Relaxed structures: Pbca PdSe2(001) on F-43m CuBr(110)

2 cells of PdSe2(001) on 3 of CuBr(110), with [100] along [001]; the film is strained by +1.1% and −2.6% in the plane and +2.1% along its normal. The learned potential PET-MAD placed the film on the substrate, for up to three pairs of terminations. DFT then relaxed up to 6 Å on each side of the interface, with the rest of the substrate held and the rest of the film rigid, and the same atoms of each slab alone.

The interface (36 Br, 36 Cu, 24 Pd and 48 Se atoms), relaxed in r2SCAN+rVV10:
144
Lattice="0 5.6236 0 -11.9295 0 0 0 0 60.48" pbc="T T F"
Br -11.907 3.847 7.593
Br -7.931 3.847 7.593
Br -3.954 3.847 7.593
Cu -9.917 3.304 8.858
Cu -5.941 3.304 8.858
Cu -1.964 3.304 8.858
Cu -11.912 5.019 9.636
Cu -7.935 5.019 9.636
Cu -3.959 5.019 9.636
Br -9.926 1.003 9.738
Br -5.949 1.003 9.738
Br -1.973 1.003 9.738
Cu -9.937 2.685 11.418
Cu -5.96 2.685 11.418
Cu -1.984 2.685 11.418
Br -11.924 4.041 11.841
Br -7.948 4.041 11.841
Br -3.971 4.041 11.841
Cu -7.953 0 13.671
Cu -3.977 0 13.671
Cu 0 0 13.671
Br -9.941 1.406 13.671
Br -5.965 1.406 13.671
Br -1.988 1.406 13.671
Cu -9.941 2.812 15.659
Cu -5.965 2.812 15.659
Cu -1.988 2.812 15.659
Br -7.953 4.218 15.659
Br -3.977 4.218 15.659
Br 0 4.218 15.659
Cu -7.953 0 17.648
Cu -3.977 0 17.648
Cu 0 0 17.648
Br -9.941 1.406 17.648
Br -5.965 1.406 17.648
Br -1.988 1.406 17.648
Cu -9.941 2.812 19.636
Cu -5.965 2.812 19.636
Cu -1.988 2.812 19.636
Br -7.953 4.218 19.636
Br -3.977 4.218 19.636
Br 0 4.218 19.636
Cu -7.953 0 21.624
Cu -3.977 0 21.624
Cu 0 0 21.624
Br -9.941 1.406 21.624
Br -5.965 1.406 21.624
Br -1.988 1.406 21.624
Cu -9.941 2.812 23.612
Cu -5.965 2.812 23.612
Cu -1.988 2.812 23.612
Br -7.953 4.218 23.612
Br -3.977 4.218 23.612
Br 0 4.218 23.612
Br -10.004 1.339 25.521
Br -5.933 1.328 25.511
Cu -7.976 0.021 25.605
Br -1.996 1.391 25.598
Cu -3.923 5.53 25.691
Cu -0.069 5.518 25.701
Cu -9.914 2.837 27.416
Cu -6.032 2.834 27.376
Br -7.974 4.259 27.587
Cu -2.057 2.669 27.708
Br -0.049 4.107 27.664
Br -4.005 4.155 27.675
Br -9.839 1.377 29.325
Br -6.127 1.479 29.352
Br -2.062 1.083 29.499
Cu -11.786 0.022 29.592
Cu -4.239 5.611 29.699
Cu -7.953 5.452 29.796
Se -8.268 3.562 31.513
Se -11.356 5.033 31.829
Se -5.153 5.023 31.795
Se -2.269 3.509 31.941
Pd -7.502 0.086 32.385
Pd -10.498 2.874 32.437
Pd -4.52 2.851 32.637
Pd -1.58 0.053 32.79
Se -9.741 0.673 33.14
Se -6.854 2.335 33.145
Se -3.862 0.646 33.42
Se -0.778 2.289 33.36
Se -9.819 3.469 35.704
Se -3.856 3.47 35.719
Se -6.841 5.078 35.693
Se -0.866 5.073 35.711
Pd -10.535 0.058 36.449
Pd -4.57 0.058 36.449
Pd -7.556 2.87 36.453
Pd -1.591 2.87 36.453
Se -8.257 0.647 37.201
Se -2.292 0.647 37.201
Se -11.25 2.262 37.195
Se -5.285 2.262 37.195
Se -8.27 3.464 39.649
Se -2.305 3.464 39.649
Se -11.255 5.076 39.656
Se -5.29 5.076 39.656
Pd -7.559 0.058 40.405
Pd -1.595 0.058 40.405
Pd -10.547 2.87 40.401
Pd -4.582 2.87 40.401
Se -9.829 0.667 41.146
Se -3.864 0.667 41.146
Se -6.86 2.281 41.159
Se -0.895 2.281 41.159
Se -9.825 3.477 43.609
Se -3.861 3.477 43.609
Se -6.846 5.088 43.6
Se -0.882 5.088 43.6
Pd -10.535 0.058 44.354
Pd -4.57 0.058 44.354
Pd -7.556 2.87 44.358
Pd -1.591 2.87 44.358
Se -8.257 0.647 45.106
Se -2.292 0.647 45.106
Se -11.25 2.262 45.1
Se -5.285 2.262 45.1
Se -8.27 3.464 47.555
Se -2.305 3.464 47.555
Se -11.255 5.076 47.561
Se -5.29 5.076 47.561
Pd -7.559 0.058 48.31
Pd -1.595 0.058 48.31
Pd -10.547 2.87 48.306
Pd -4.582 2.87 48.306
Se -9.833 0.659 49.039
Se -3.868 0.659 49.039
Se -6.853 2.269 49.042
Se -0.888 2.269 49.042
Se -9.749 3.467 51.426
Se -3.784 3.467 51.426
Se -6.768 5.08 51.428
Se -0.803 5.08 51.428
Pd -10.449 0.078 52.107
Pd -4.484 0.078 52.107
Pd -7.464 2.843 52.109
Pd -1.499 2.843 52.109
Se -8.191 0.649 52.907
Se -2.226 0.649 52.907
Se -11.169 2.275 52.909
Se -5.204 2.275 52.909

The strained slab of Pbca PdSe2(001) alone (24 Pd and 48 Se atoms), relaxed in r2SCAN+rVV10:
72
Lattice="0 5.6236 0 -11.9295 0 0 0 0 34.56" pbc="T T F"
Se -8.23 3.484 6.717
Se -2.265 3.484 6.717
Se -11.212 5.082 6.718
Se -5.247 5.082 6.718
Pd -7.497 0.047 7.512
Pd -1.532 0.047 7.512
Pd -10.479 2.896 7.512
Pd -4.514 2.897 7.513
Se -9.772 0.666 8.198
Se -3.807 0.666 8.198
Se -6.79 2.277 8.197
Se -0.825 2.277 8.198
Se -9.856 3.482 10.619
Se -3.891 3.482 10.619
Se -6.87 5.084 10.613
Se -0.905 5.084 10.613
Pd -10.572 0.068 11.353
Pd -4.608 0.068 11.353
Pd -7.594 2.88 11.357
Pd -1.629 2.88 11.357
Se -8.294 0.657 12.105
Se -2.329 0.657 12.105
Se -11.287 2.272 12.099
Se -5.322 2.272 12.099
Se -8.307 3.474 14.553
Se -2.343 3.474 14.553
Se -11.292 5.086 14.56
Se -5.327 5.086 14.56
Pd -7.597 0.068 15.309
Pd -1.632 0.068 15.309
Pd -10.584 2.88 15.305
Pd -4.619 2.88 15.305
Se -9.866 0.677 16.05
Se -3.902 0.677 16.05
Se -6.897 2.291 16.063
Se -0.932 2.291 16.063
Se -9.863 3.487 18.514
Se -3.898 3.487 18.514
Se -6.884 5.098 18.505
Se -0.919 5.098 18.505
Pd -10.572 0.068 19.258
Pd -4.608 0.068 19.258
Pd -7.594 2.88 19.263
Pd -1.629 2.88 19.263
Se -8.294 0.657 20.011
Se -2.329 0.657 20.011
Se -11.287 2.272 20.004
Se -5.322 2.272 20.004
Se -8.307 3.474 22.459
Se -2.343 3.474 22.459
Se -11.292 5.086 22.465
Se -5.327 5.086 22.465
Pd -7.597 0.068 23.215
Pd -1.632 0.068 23.215
Pd -10.584 2.88 23.21
Pd -4.619 2.88 23.21
Se -9.87 0.669 23.943
Se -3.905 0.669 23.943
Se -6.89 2.279 23.946
Se -0.926 2.279 23.946
Se -9.786 3.477 26.33
Se -3.821 3.477 26.33
Se -6.805 5.09 26.332
Se -0.84 5.09 26.332
Pd -10.486 0.088 27.011
Pd -4.522 0.088 27.011
Pd -7.501 2.853 27.013
Pd -1.536 2.853 27.013
Se -8.228 0.659 27.811
Se -2.263 0.659 27.811
Se -11.206 2.285 27.813
Se -5.242 2.285 27.813
